Relaxed structures from a DFT study of interstitial Si inside the layer in free-standing monolayer 2H-MoTe2

They can include metastable forms and reference structures, such as a clean host or a free molecule. Learned potentials proposed many of the starting structures, and made any amorphous part.

A slab (Mo36SiTe72, charge -2), relaxed in r2SCAN+rVV10:
109
Lattice="21.2375 0 0 -10.6187 18.3922 0 0 0 20" pbc="T T F"
Te 0.005 2.307 8.134
Te -1.774 5.331 8.11
Te -8.771 17.234 8.114
Te 5.187 17.264 8.111
Te 3.533 2.044 8.245
Te 7.082 2.033 8.211
Te 10.632 2.032 8.204
Te 14.193 1.999 8.213
Te 5.314 5.113 8.207
Te 8.862 5.094 8.213
Te 12.424 5.081 8.219
Te 15.999 5.094 8.238
Te 1.787 5.212 8.156
Te 0.012 8.244 8.218
Te 3.551 8.194 8.207
Te 7.091 8.16 8.205
Te 10.636 8.15 8.207
Te 14.179 8.156 8.209
Te -3.54 8.255 8.185
Te -5.295 11.243 8.196
Te 5.296 11.212 8.193
Te 8.846 11.217 8.225
Te 12.411 11.208 8.208
Te -1.767 11.274 8.196
Te 1.761 11.251 8.191
Te 7.026 14.246 8.193
Te 10.634 14.244 8.198
Te -7.04 14.264 8.203
Te -3.531 14.303 8.201
Te -0.016 14.3 8.194
Te 3.499 14.26 8.21
Te -5.277 17.348 8.174
Te 1.737 17.346 8.21
Te -1.772 17.36 8.202
Te 17.808 1.965 8.302
Te 8.815 17.237 8.268
Si 1.076 0.458 10.001
Mo 19.849 0.874 10
Mo 8.864 3.048 10
Mo 12.411 3.025 10
Mo 15.95 3.019 10
Mo 5.33 3.08 10
Mo 1.779 3.262 10
Mo -1.717 3.471 10
Mo 7.086 6.124 10
Mo 10.64 6.109 10
Mo 14.2 6.116 10
Mo 0.013 6.196 10
Mo 3.542 6.158 10
Mo -3.473 6.26 10
Mo -5.3 9.217 10
Mo 1.789 9.24 10
Mo 5.321 9.191 10
Mo 8.861 9.163 10
Mo 12.405 9.168 10
Mo -1.784 9.259 10
Mo -7.044 12.231 10
Mo 3.525 12.222 10
Mo 7.029 12.224 10
Mo 10.647 12.223 10
Mo -3.532 12.268 10
Mo 0 12.274 10
Mo 8.825 15.124 10
Mo 12.419 15.206 10
Mo -5.281 15.324 10
Mo -1.768 15.317 10
Mo 1.733 15.3 10
Mo 5.249 15.295 10
Mo 6.828 18.131 10
Mo -6.997 18.298 10
Mo 3.528 18.318 10
Mo -3.531 18.373 10
Mo -0.015 18.386 10
Te 17.808 1.965 11.697
Te 8.815 17.237 11.732
Te 3.533 2.044 11.756
Te 7.082 2.033 11.789
Te 10.632 2.032 11.796
Te 14.193 1.999 11.787
Te 5.314 5.113 11.794
Te 8.862 5.094 11.788
Te 12.424 5.081 11.781
Te 15.999 5.093 11.762
Te 1.787 5.213 11.845
Te 0.012 8.244 11.783
Te 3.551 8.194 11.793
Te 7.091 8.16 11.795
Te 10.636 8.15 11.793
Te 14.179 8.155 11.791
Te -3.54 8.255 11.816
Te -5.295 11.243 11.804
Te 5.296 11.212 11.807
Te 8.846 11.217 11.775
Te 12.411 11.208 11.793
Te -1.766 11.274 11.804
Te 1.761 11.251 11.809
Te 7.026 14.246 11.807
Te 10.634 14.244 11.803
Te -7.04 14.264 11.797
Te -3.531 14.303 11.8
Te -0.016 14.3 11.806
Te 3.499 14.26 11.789
Te -5.276 17.348 11.826
Te 1.737 17.346 11.79
Te -1.772 17.36 11.798
Te 0.004 2.307 11.866
Te -1.774 5.331 11.89
Te -8.77 17.234 11.887
Te 5.187 17.264 11.889

A slab (Mo36SiTe72, charge -2, net moment 4 μB), relaxed in r2SCAN+rVV10:
109
Lattice="21.2375 0 0 -10.6187 18.3922 0 0 0 20" pbc="T T F"
Te 0.004 2.276 8.134
Te -1.743 5.327 8.098
Te 6.943 14.214 8.133
Te -6.988 14.261 8.134
Te 5.118 17.229 8.104
Te -8.735 17.275 8.139
Te 7.124 2.049 8.205
Te 10.65 2.036 8.208
Te 14.201 1.977 8.22
Te 3.603 2.07 8.182
Te 5.35 5.119 8.214
Te 8.898 5.11 8.204
Te 12.45 5.087 8.22
Te 16.012 5.096 8.23
Te 1.795 5.163 8.217
Te -3.534 8.243 8.193
Te 0.02 8.248 8.199
Te 3.553 8.178 8.196
Te 7.108 8.169 8.206
Te 10.653 8.175 8.218
Te 14.186 8.167 8.201
Te -5.299 11.247 8.208
Te 1.749 11.235 8.194
Te 5.287 11.196 8.206
Te 8.849 11.244 8.212
Te 12.405 11.248 8.206
Te -1.775 11.262 8.192
Te 3.455 14.24 8.204
Te -3.522 14.307 8.198
Te -0.035 14.286 8.193
Te 8.691 17.233 8.239
Te 1.7 17.329 8.195
Te -5.271 17.374 8.213
Te -1.772 17.364 8.193
Te 17.823 1.929 8.323
Te 10.615 14.355 8.288
Mo 3.616 0.041 10
Mo 7.118 0.006 10
Si 0.957 0.383 10.001
Mo 19.781 0.85 10
Mo 12.426 3.028 10
Mo 15.945 3.038 10
Mo 1.876 3.114 10
Mo 5.357 3.066 10
Mo 8.887 3.07 10
Mo -1.684 3.502 10
Mo 7.128 6.13 10
Mo 10.665 6.12 10
Mo 14.216 6.135 10
Mo -3.451 6.238 10
Mo 0.002 6.232 10
Mo 3.576 6.161 10
Mo -5.302 9.214 10
Mo 1.791 9.218 10
Mo 5.315 9.165 10
Mo 8.864 9.197 10
Mo 12.431 9.201 10
Mo -1.766 9.25 10
Mo 3.502 12.212 10
Mo 7.032 12.23 10
Mo 10.634 12.232 10
Mo -7.052 12.28 10
Mo -3.526 12.274 10
Mo -0.018 12.258 10
Mo 8.607 15.129 10
Mo -8.629 15.233 10
Mo 5.203 15.249 10
Mo -5.283 15.305 10
Mo -1.772 15.326 10
Mo 1.699 15.291 10
Mo 6.719 18.103 10
Mo 3.469 18.272 10
Mo -0.028 18.378 10
Te 17.823 1.929 11.677
Te 10.615 14.355 11.712
Te 7.124 2.049 11.795
Te 10.65 2.036 11.792
Te 14.201 1.977 11.78
Te 3.603 2.07 11.818
Te 5.35 5.12 11.786
Te 8.898 5.11 11.795
Te 12.45 5.087 11.78
Te 16.012 5.096 11.77
Te 1.795 5.163 11.783
Te -3.534 8.243 11.807
Te 0.02 8.248 11.801
Te 3.553 8.179 11.804
Te 7.108 8.169 11.793
Te 10.653 8.175 11.782
Te 14.186 8.167 11.798
Te -5.299 11.247 11.791
Te 1.749 11.235 11.806
Te 5.287 11.196 11.793
Te 8.849 11.244 11.787
Te 12.405 11.248 11.794
Te -1.775 11.262 11.807
Te 3.455 14.24 11.795
Te -3.522 14.307 11.801
Te -0.035 14.286 11.807
Te 8.691 17.233 11.761
Te 1.7 17.329 11.805
Te -5.271 17.374 11.787
Te -1.772 17.364 11.806
Te 0.004 2.276 11.866
Te -1.743 5.327 11.902
Te 6.943 14.214 11.867
Te -6.987 14.261 11.866
Te 5.118 17.229 11.896
Te -8.735 17.275 11.862

A slab (Mo36SiTe72, charge -2), relaxed in r2SCAN+rVV10:
109
Lattice="21.2375 0 0 -10.6187 18.3922 0 0 0 20" pbc="T T F"
Te -1.767 5.239 8.086
Te -8.735 17.308 8.086
Te 5.203 17.309 8.084
Te 3.573 2.024 8.221
Te 7.092 2.046 8.21
Te 10.612 2.046 8.208
Te 14.131 2.023 8.223
Te 0.068 2.083 8.243
Te 17.636 2.083 8.243
Te 1.77 5.148 8.221
Te 5.315 5.112 8.209
Te 8.853 5.114 8.215
Te 12.39 5.112 8.21
Te 15.934 5.148 8.22
Te -3.545 8.21 8.219
Te 0.012 8.211 8.217
Te 3.548 8.185 8.21
Te 7.085 8.175 8.215
Te 10.62 8.175 8.215
Te 14.156 8.185 8.209
Te -5.3 11.245 8.198
Te 1.768 11.246 8.2
Te 5.308 11.233 8.208
Te 8.853 11.24 8.21
Te 12.397 11.233 8.209
Te -1.767 11.254 8.21
Te -7.051 14.282 8.22
Te -3.526 14.301 8.21
Te -0.006 14.302 8.209
Te 3.518 14.283 8.218
Te 7.048 14.291 8.222
Te 10.655 14.291 8.22
Te 8.852 17.297 8.243
Te -5.272 17.363 8.217
Te -1.766 17.366 8.2
Te 1.739 17.363 8.218
Mo 7.112 0 10.003
Mo 10.592 0.002 10.003
Si 19.469 1.023 9.995
Mo 1.835 3.104 9.999
Mo 5.335 3.073 10.002
Mo 8.853 3.068 10.003
Mo 12.367 3.073 10.002
Mo 15.87 3.104 10
Mo -1.768 3.396 9.997
Mo 3.558 6.149 10.002
Mo 7.077 6.129 10.003
Mo 10.628 6.129 10.003
Mo -3.482 6.156 10.001
Mo -0.052 6.159 10.001
Mo 14.147 6.151 10.002
Mo -5.322 9.227 10.003
Mo -1.765 9.223 10.003
Mo 1.786 9.225 10.003
Mo 5.314 9.199 10.003
Mo 8.853 9.205 10.004
Mo 12.391 9.198 10.003
Mo -7.059 12.235 10.003
Mo 3.528 12.238 10.003
Mo 7.075 12.239 10.002
Mo 10.631 12.242 10.003
Mo -3.544 12.259 10.004
Mo 0.01 12.26 10.004
Mo -5.283 15.318 10.003
Mo -1.766 15.337 10.004
Mo 1.752 15.317 10.003
Mo 8.853 15.258 10
Mo -8.799 15.364 10.001
Mo 5.262 15.367 10.001
Mo -10.331 18.228 9.997
Mo 6.796 18.229 9.998
Mo -7.081 18.334 10.001
Mo 3.551 18.33 10.001
Te 3.571 2.024 11.78
Te 7.092 2.046 11.796
Te 10.613 2.046 11.797
Te 14.133 2.023 11.779
Te 0.066 2.082 11.752
Te 17.638 2.082 11.753
Te 1.768 5.146 11.781
Te 5.314 5.111 11.796
Te 8.852 5.113 11.791
Te 12.391 5.112 11.795
Te 15.935 5.146 11.781
Te -3.545 8.208 11.785
Te 0.012 8.209 11.788
Te 3.548 8.184 11.796
Te 7.085 8.175 11.791
Te 10.62 8.175 11.792
Te 14.157 8.184 11.797
Te -5.301 11.245 11.808
Te 1.768 11.245 11.807
Te 5.308 11.234 11.797
Te 8.853 11.241 11.795
Te 12.396 11.233 11.797
Te -1.767 11.253 11.797
Te -7.052 14.284 11.785
Te -3.527 14.301 11.797
Te -0.005 14.302 11.798
Te 3.519 14.284 11.787
Te 7.049 14.293 11.779
Te 10.654 14.293 11.782
Te 8.852 17.3 11.753
Te -5.274 17.364 11.788
Te -1.766 17.366 11.806
Te 1.741 17.363 11.787
Te -1.767 5.235 11.914
Te -8.738 17.31 11.914
Te 5.205 17.31 11.916

A slab (Mo36SiTe72, charge -2), relaxed in HSE06:
109
Lattice="21.0747 0 0 -10.5374 18.2512 0 0 0 20" pbc="T T F"
Te -0.003 2.316 8.14
Te -1.772 5.313 8.127
Te -8.705 17.094 8.106
Te 5.164 17.146 8.123
Te 7.014 2.014 8.22
Te 10.543 2.021 8.209
Te 14.083 2.004 8.219
Te 12.31 5.049 8.226
Te 5.251 5.073 8.213
Te 8.774 5.055 8.224
Te 15.847 5.062 8.227
Te 1.754 5.205 8.159
Te 3.517 8.146 8.217
Te 7.023 8.1 8.213
Te 10.539 8.089 8.211
Te 14.058 8.098 8.218
Te -3.525 8.194 8.204
Te 0.007 8.207 8.21
Te 5.25 11.137 8.196
Te 8.769 11.132 8.234
Te 12.312 11.12 8.216
Te -5.259 11.162 8.197
Te -1.755 11.195 8.207
Te 1.747 11.18 8.199
Te 6.974 14.146 8.204
Te 10.556 14.126 8.199
Te -6.989 14.16 8.219
Te -3.497 14.19 8.206
Te -0.009 14.201 8.2
Te 3.476 14.162 8.214
Te -5.228 17.197 8.161
Te -1.758 17.232 8.215
Te 1.736 17.228 8.222
Te 3.483 2.005 8.28
Te 17.671 1.96 8.313
Te 8.79 17.108 8.285
Mo 10.528 0.004 10
Si 1.149 0.541 10
Mo 19.719 0.88 10
Mo 8.789 3.02 10
Mo 12.309 3.01 10
Mo 15.827 3.024 10
Mo 5.282 3.059 10
Mo 1.74 3.28 10
Mo -1.705 3.453 10
Mo 3.502 6.127 10
Mo 7.008 6.08 10
Mo 10.543 6.068 10
Mo 14.079 6.07 10
Mo -3.497 6.193 10
Mo -0.008 6.203 10
Mo 5.273 9.137 10
Mo 8.783 9.091 10
Mo 12.296 9.093 10
Mo -5.274 9.158 10
Mo -1.762 9.192 10
Mo 1.762 9.184 10
Mo -6.989 12.131 10
Mo 3.499 12.141 10
Mo 6.965 12.136 10
Mo 10.559 12.127 10
Mo -3.512 12.173 10
Mo 0.002 12.192 10
Mo 8.773 15.002 10
Mo 12.306 15.088 10
Mo -5.226 15.204 10
Mo -1.747 15.2 10
Mo 1.73 15.191 10
Mo 5.204 15.19 10
Mo 6.807 17.993 10
Mo -6.92 18.097 10
Mo -3.515 18.225 10
Mo 3.515 18.21 10
Te 3.482 2.005 11.72
Te 17.671 1.959 11.688
Te 8.791 17.108 11.715
Te 7.013 2.014 11.78
Te 10.543 2.021 11.792
Te 14.083 2.004 11.782
Te 12.31 5.05 11.775
Te 5.251 5.073 11.788
Te 8.774 5.055 11.776
Te 15.847 5.062 11.773
Te 1.754 5.205 11.841
Te 3.517 8.146 11.784
Te 7.023 8.1 11.787
Te 10.539 8.089 11.79
Te 14.058 8.098 11.783
Te -3.525 8.194 11.796
Te 0.007 8.207 11.79
Te 5.25 11.137 11.804
Te 8.769 11.132 11.766
Te 12.312 11.12 11.784
Te -5.259 11.162 11.803
Te -1.755 11.195 11.794
Te 1.747 11.18 11.802
Te 6.974 14.146 11.797
Te 10.557 14.126 11.801
Te -6.989 14.16 11.781
Te -3.497 14.191 11.795
Te -0.009 14.201 11.8
Te 3.476 14.162 11.787
Te -5.228 17.197 11.839
Te -1.758 17.232 11.786
Te 1.736 17.228 11.779
Te -0.003 2.316 11.86
Te -1.772 5.313 11.873
Te -8.705 17.095 11.894
Te 5.164 17.146 11.878

A slab (Mo36SiTe72, charge -2, net moment 4 μB), relaxed in HSE06:
109
Lattice="21.0747 0 0 -10.5374 18.2512 0 0 0 20" pbc="T T F"
Te 0.001 2.267 8.149
Te -1.724 5.311 8.1
Te 6.878 14.105 8.137
Te -6.933 14.154 8.134
Te -8.667 17.147 8.141
Te 5.061 17.094 8.115
Te 7.065 2.039 8.211
Te 10.56 2.025 8.215
Te 14.071 1.956 8.217
Te 3.572 2.062 8.184
Te 12.355 5.049 8.227
Te 1.779 5.132 8.228
Te 5.308 5.086 8.221
Te 8.828 5.076 8.209
Te 3.523 8.122 8.202
Te 7.051 8.11 8.212
Te 10.571 8.115 8.226
Te 14.077 8.106 8.205
Te -3.507 8.195 8.195
Te 0.019 8.201 8.204
Te 5.239 11.112 8.212
Te -5.261 11.165 8.215
Te -1.766 11.187 8.197
Te 1.73 11.156 8.198
Te 8.776 11.161 8.219
Te 12.308 11.164 8.213
Te 3.418 14.132 8.209
Te -3.5 14.205 8.203
Te -0.043 14.182 8.198
Te -5.238 17.249 8.223
Te -1.767 17.236 8.197
Te 1.672 17.196 8.199
Te 17.675 1.912 8.328
Te 15.898 5.056 8.252
Te 10.53 14.246 8.297
Te 8.61 17.11 8.264
Mo 7.059 0.011 9.999
Mo 3.584 0.06 9.999
Si 0.927 0.365 9.998
Mo 19.607 0.871 10.002
Mo 5.31 3.045 9.999
Mo 12.323 3.004 9.999
Mo 15.791 2.994 10
Mo 1.872 3.093 10
Mo 8.812 3.054 9.999
Mo -1.653 3.511 10.001
Mo 3.548 6.121 9.999
Mo 7.074 6.088 9.999
Mo 10.581 6.074 9.999
Mo 14.104 6.095 9.999
Mo -3.408 6.216 10
Mo 0.005 6.206 9.999
Mo -5.265 9.147 9.999
Mo 5.271 9.097 9.999
Mo 8.792 9.129 9.999
Mo 12.339 9.133 9.999
Mo -1.755 9.195 9.999
Mo 1.776 9.159 9.999
Mo 3.467 12.122 9.999
Mo 6.969 12.135 9.999
Mo 10.548 12.136 9.999
Mo -7 12.191 9.999
Mo -3.503 12.189 9.999
Mo -0.023 12.172 9.999
Mo 8.527 15.005 10
Mo -8.554 15.112 9.999
Mo 5.147 15.127 10
Mo -5.246 15.195 9.999
Mo -1.766 15.217 9.999
Mo 1.677 15.176 9.999
Mo 6.644 17.971 10.001
Mo 3.42 18.131 10
Mo -0.039 18.24 9.999
Te 17.674 1.912 11.675
Te 15.898 5.057 11.748
Te 10.53 14.246 11.702
Te 8.609 17.109 11.739
Te 7.066 2.039 11.787
Te 10.559 2.025 11.783
Te 14.07 1.956 11.783
Te 3.573 2.062 11.815
Te 12.355 5.049 11.772
Te 1.78 5.133 11.771
Te 5.308 5.086 11.777
Te 8.828 5.076 11.789
Te 3.523 8.122 11.796
Te 7.051 8.111 11.786
Te 10.57 8.115 11.772
Te 14.077 8.107 11.793
Te -3.507 8.195 11.803
Te 0.019 8.202 11.794
Te 5.239 11.112 11.785
Te -5.261 11.165 11.782
Te -1.766 11.187 11.801
Te 1.73 11.156 11.799
Te 8.775 11.16 11.779
Te 12.309 11.164 11.785
Te 3.417 14.132 11.79
Te -3.5 14.205 11.794
Te -0.043 14.182 11.799
Te -5.238 17.249 11.776
Te -1.767 17.236 11.8
Te 1.671 17.195 11.8
Te 0.001 2.268 11.852
Te -1.723 5.312 11.9
Te 6.878 14.104 11.863
Te -6.933 14.154 11.864
Te -8.666 17.146 11.857
Te 5.059 17.093 11.885

A slab (Mo36SiTe72, charge -2), relaxed in HSE06:
109
Lattice="21.0747 0 0 -10.5374 18.2512 0 0 0 20" pbc="T T F"
Te -1.728 5.321 8.109
Te -8.691 17.103 8.124
Te 5.113 17.145 8.127
Te 3.522 2.033 8.245
Te 7.028 2.023 8.212
Te 10.531 2.022 8.215
Te 14.022 1.961 8.176
Te 0.02 2.291 8.155
Te 12.331 5.043 8.228
Te 5.277 5.084 8.219
Te 8.794 5.064 8.216
Te 1.772 5.202 8.18
Te 3.528 8.149 8.21
Te 7.039 8.109 8.212
Te 10.557 8.096 8.223
Te 14.073 8.091 8.208
Te -3.508 8.2 8.192
Te 0.017 8.225 8.21
Te 5.248 11.134 8.202
Te 8.773 11.146 8.229
Te 12.313 11.132 8.215
Te -5.254 11.152 8.21
Te -1.755 11.199 8.199
Te 1.745 11.181 8.2
Te -6.956 14.143 8.184
Te 6.929 14.135 8.176
Te -3.497 14.193 8.203
Te -0.025 14.196 8.199
Te 3.455 14.16 8.213
Te 10.544 14.171 8.243
Te -5.234 17.213 8.188
Te -1.77 17.232 8.207
Te 1.695 17.21 8.211
Te 17.673 1.994 8.32
Te 15.891 5.032 8.28
Te 8.698 17.121 8.279
Si 1.033 0.422 10
Mo 19.657 0.888 10
Mo 15.71 2.923 10
Mo 8.782 3.037 10
Mo 12.307 2.993 10
Mo 5.3 3.057 10
Mo 1.808 3.242 10
Mo -1.624 3.497 10
Mo 3.527 6.139 10
Mo 7.038 6.089 10
Mo 10.556 6.06 10
Mo 14.082 6.082 10
Mo -3.402 6.224 10
Mo 0.006 6.223 10
Mo -5.265 9.138 10
Mo 5.28 9.13 10
Mo 8.788 9.11 10
Mo 12.325 9.104 10
Mo -1.76 9.209 10
Mo 1.777 9.186 10
Mo -6.991 12.146 10
Mo 3.492 12.145 10
Mo 6.966 12.141 10
Mo 10.556 12.127 10
Mo -3.5 12.18 10
Mo -0.008 12.19 10
Mo 8.66 15.02 10
Mo -8.663 15.098 10
Mo -5.231 15.188 10
Mo -1.758 15.207 10
Mo 1.705 15.185 10
Mo 5.183 15.18 10
Mo 6.738 18.02 10
Mo -6.937 18.178 10
Mo -3.505 18.241 10
Mo -0.033 18.244 10
Mo 3.452 18.187 10
Te 17.673 1.994 11.68
Te 15.891 5.032 11.721
Te 8.697 17.121 11.721
Te 3.522 2.033 11.754
Te 7.028 2.023 11.788
Te 10.531 2.022 11.785
Te 14.022 1.961 11.825
Te 0.02 2.291 11.845
Te 12.331 5.043 11.773
Te 5.277 5.084 11.781
Te 8.794 5.064 11.785
Te 1.772 5.202 11.82
Te 3.528 8.149 11.79
Te 7.039 8.109 11.788
Te 10.557 8.096 11.778
Te 14.073 8.091 11.792
Te -3.508 8.2 11.808
Te 0.017 8.225 11.79
Te 5.248 11.134 11.798
Te 8.773 11.146 11.772
Te 12.313 11.132 11.785
Te -5.254 11.152 11.79
Te -1.756 11.199 11.802
Te 1.745 11.181 11.8
Te -6.956 14.143 11.816
Te 6.929 14.135 11.824
Te -3.497 14.193 11.797
Te -0.025 14.196 11.801
Te 3.455 14.16 11.788
Te 10.544 14.171 11.757
Te -5.234 17.213 11.812
Te -1.77 17.232 11.793
Te 1.695 17.21 11.789
Te -1.728 5.321 11.891
Te -8.691 17.104 11.875
Te 5.113 17.145 11.873

A slab (Mo36SiTe72), relaxed in HSE06:
109
Lattice="21.0747 0 0 -10.5374 18.2512 0 0 0 20" pbc="T T F"
Te -1.758 5.291 8.114
Te 5.115 17.142 8.114
Te 7.06 2.04 8.215
Te 10.555 2.033 8.208
Te 14.075 2.012 8.213
Te 3.573 2.052 8.182
Te 0.003 2.272 8.163
Te 1.768 5.136 8.228
Te 5.292 5.085 8.212
Te 8.802 5.077 8.206
Te 12.316 5.065 8.224
Te 15.834 5.062 8.214
Te 3.521 8.128 8.203
Te 7.034 8.111 8.214
Te 10.547 8.106 8.206
Te 14.059 8.106 8.208
Te -3.524 8.168 8.218
Te 0.015 8.19 8.196
Te 5.244 11.127 8.195
Te 8.771 11.142 8.227
Te 12.311 11.132 8.219
Te -5.259 11.158 8.193
Te -1.765 11.18 8.204
Te 1.739 11.163 8.206
Te 6.952 14.142 8.208
Te 10.542 14.142 8.2
Te -6.99 14.159 8.201
Te -3.513 14.205 8.216
Te -0.022 14.196 8.201
Te 3.458 14.151 8.206
Te -8.692 17.126 8.156
Te -1.757 17.24 8.2
Te 1.717 17.227 8.221
Te -5.241 17.251 8.204
Te 17.656 1.974 8.299
Te 8.704 17.105 8.269
Mo 3.589 0.044 9.999
Mo 7.05 0.006 9.999
Mo 10.511 0.009 9.999
Si 0.949 0.369 9.999
Mo 19.618 0.87 10
Mo 12.319 3.022 10
Mo 15.816 3.039 10
Mo 1.863 3.088 9.999
Mo 5.297 3.052 9.999
Mo 8.814 3.057 9.999
Mo -1.68 3.452 10
Mo -3.502 6.133 10
Mo 3.54 6.119 9.999
Mo 7.046 6.082 9.999
Mo 10.55 6.085 9.999
Mo 14.087 6.082 10
Mo -0.028 6.193 10
Mo 1.766 9.148 10
Mo 5.264 9.122 9.999
Mo 8.793 9.108 9.999
Mo 12.304 9.1 9.999
Mo -5.281 9.156 9.999
Mo -1.745 9.169 10
Mo -6.985 12.146 9.999
Mo 3.494 12.136 10
Mo 6.963 12.128 9.999
Mo 10.553 12.145 9.999
Mo -3.52 12.17 9.999
Mo -0.017 12.181 9.999
Mo 8.755 15.02 10
Mo 12.322 15.089 9.999
Mo -5.265 15.226 9.999
Mo -1.755 15.22 9.999
Mo 1.721 15.184 10
Mo 5.174 15.189 10
Mo 6.741 17.991 10
Mo 3.491 18.227 10
Te 17.656 1.974 11.701
Te 8.704 17.105 11.73
Te 7.06 2.039 11.783
Te 10.555 2.033 11.791
Te 14.074 2.012 11.787
Te 3.573 2.051 11.816
Te 0.004 2.272 11.836
Te 1.768 5.136 11.771
Te 5.292 5.085 11.786
Te 8.802 5.077 11.792
Te 12.316 5.065 11.776
Te 15.833 5.063 11.786
Te 3.521 8.128 11.796
Te 7.034 8.111 11.784
Te 10.547 8.106 11.793
Te 14.059 8.107 11.791
Te -3.524 8.168 11.781
Te 0.015 8.19 11.803
Te 5.244 11.127 11.803
Te 8.771 11.142 11.772
Te 12.311 11.132 11.779
Te -5.26 11.159 11.805
Te -1.765 11.181 11.795
Te 1.739 11.163 11.793
Te 6.952 14.141 11.791
Te 10.542 14.142 11.798
Te -6.99 14.159 11.797
Te -3.513 14.205 11.782
Te -0.023 14.196 11.798
Te 3.458 14.15 11.793
Te -8.692 17.126 11.841
Te -1.758 17.24 11.798
Te 1.716 17.227 11.778
Te -5.241 17.251 11.793
Te -1.758 5.292 11.886
Te 5.115 17.142 11.886

A slab (Mo36SiTe72, charge -1, net moment 1 μB), relaxed in HSE06:
109
Lattice="21.0747 0 0 -10.5374 18.2512 0 0 0 20" pbc="T T F"
Te -1.724 5.312 8.106
Te -8.687 17.138 8.147
Te 5.089 17.134 8.122
Te 7.058 2.039 8.211
Te 10.543 2.027 8.215
Te 14.025 1.96 8.177
Te 3.575 2.06 8.184
Te 0.009 2.273 8.165
Te 12.343 5.05 8.226
Te 1.786 5.139 8.224
Te 5.308 5.088 8.218
Te 8.818 5.076 8.207
Te 3.53 8.129 8.206
Te 7.05 8.112 8.213
Te 10.568 8.105 8.221
Te 14.078 8.099 8.205
Te -3.506 8.198 8.192
Te 0.023 8.205 8.209
Te 5.246 11.122 8.203
Te 8.777 11.149 8.226
Te 12.316 11.141 8.216
Te -5.257 11.16 8.209
Te -1.761 11.194 8.2
Te 1.741 11.167 8.203
Te 3.446 14.149 8.212
Te 6.924 14.128 8.179
Te -6.966 14.157 8.176
Te -3.512 14.208 8.21
Te -0.035 14.192 8.2
Te 10.541 14.178 8.237
Te -1.771 17.237 8.199
Te 1.684 17.205 8.209
Te -5.247 17.253 8.215
Te 17.66 1.986 8.308
Te 15.893 5.037 8.277
Te 8.66 17.117 8.276
Mo 7.048 0.012 10
Mo 3.578 0.057 10
Si 0.936 0.363 10
Mo 19.611 0.883 10
Mo 15.716 2.928 10
Mo 5.304 3.049 10
Mo 12.316 2.999 10
Mo 1.873 3.097 10
Mo 8.8 3.057 10
Mo -1.635 3.49 10
Mo 3.552 6.119 10
Mo 7.066 6.087 10
Mo 10.57 6.068 10
Mo 14.09 6.091 10
Mo -3.395 6.219 10
Mo 0.009 6.196 10
Mo -5.263 9.145 10
Mo 5.277 9.113 10
Mo 8.799 9.116 10
Mo 12.334 9.113 10
Mo -1.755 9.198 10
Mo 1.781 9.164 10
Mo 3.488 12.134 10
Mo 6.967 12.133 10
Mo 10.557 12.14 10
Mo -6.991 12.165 10
Mo -3.507 12.186 10
Mo -0.016 12.182 10
Mo 8.661 15.021 10
Mo -8.669 15.109 10
Mo -5.26 15.215 10
Mo -1.766 15.22 10
Mo 1.697 15.18 10
Mo 5.173 15.173 10
Mo 6.702 18.014 9.999
Mo -0.041 18.245 10
Mo 3.438 18.182 10
Te 17.66 1.986 11.691
Te 15.893 5.036 11.722
Te 8.66 17.117 11.724
Te 7.058 2.039 11.79
Te 10.544 2.026 11.785
Te 14.025 1.96 11.823
Te 3.575 2.06 11.817
Te 0.009 2.273 11.835
Te 12.343 5.049 11.774
Te 1.786 5.139 11.776
Te 5.308 5.088 11.782
Te 8.818 5.076 11.793
Te 3.53 8.129 11.795
Te 7.05 8.112 11.787
Te 10.568 8.105 11.779
Te 14.078 8.099 11.795
Te -3.506 8.198 11.808
Te 0.023 8.205 11.792
Te 5.246 11.122 11.797
Te 8.777 11.15 11.774
Te 12.315 11.141 11.784
Te -5.257 11.16 11.791
Te -1.761 11.194 11.801
Te 1.741 11.167 11.797
Te 3.446 14.149 11.788
Te 6.924 14.128 11.82
Te -6.966 14.157 11.824
Te -3.512 14.208 11.79
Te -0.035 14.192 11.8
Te 10.54 14.178 11.762
Te -1.771 17.237 11.801
Te 1.684 17.205 11.79
Te -5.247 17.253 11.785
Te -1.724 5.312 11.894
Te -8.687 17.138 11.853
Te 5.089 17.134 11.877
